Relaxed structures: YTi2Mn3

In YTi2Mn3, every Y atom was replaced by La, Gd or Lu. Each began in the structure of YTi2Mn3, and the atoms and the lattice relaxed within its symmetry.

YTi2Mn3 (P4/mmm), spin-polarized, relaxed in PBEsol:
{"group": "P4/mmm", "cell": {"a": 3.07, "c": 9.451}, "sites": [["Mn", "1d", 0.5, 0.5, 0.5], ["Mn", "2h", 0.5, 0.5, 0.2094], ["Ti", "2g", 0, 0, 0.345], ["Y", "1a", 0, 0, 0]]}

LaTi2Mn3 (P4/mmm), spin-polarized, relaxed in r2SCAN (doubtful):
{"group": "P4/mmm", "cell": {"a": 3.284, "c": 10.513}, "sites": [["La", "1a", 0, 0, 0], ["Mn", "1d", 0.5, 0.5, 0.5], ["Mn", "2h", 0.5, 0.5, 0.2278], ["Ti", "2g", 0, 0, 0.3671]]}

GdTi2Mn3 (P4/mmm), spin-polarized, not the ground state, relaxed in r2SCAN (doubtful):
{"group": "P4/mmm", "cell": {"a": 3.279, "c": 10.029}, "sites": [["Gd", "1a", 0, 0, 0], ["Mn", "1d", 0.5, 0.5, 0.5], ["Mn", "2h", 0.5, 0.5, 0.2194], ["Ti", "2g", 0, 0, 0.3535]]}

LuTi2Mn3 (P4/mmm), spin-polarized, relaxed in PBEsol:
{"group": "P4/mmm", "cell": {"a": 3.05, "c": 9.279}, "sites": [["Lu", "1a", 0, 0, 0], ["Mn", "1d", 0.5, 0.5, 0.5], ["Mn", "2h", 0.5, 0.5, 0.2014], ["Ti", "2g", 0, 0, 0.3416]]}

LuTi2Mn3 (P4/mmm), spin-polarized, relaxed in r2SCAN (doubtful):
{"group": "P4/mmm", "cell": {"a": 3.262, "c": 9.717}, "sites": [["Lu", "1a", 0, 0, 0], ["Mn", "1d", 0.5, 0.5, 0.5], ["Mn", "2h", 0.5, 0.5, 0.21], ["Ti", "2g", 0, 0, 0.3446]]}
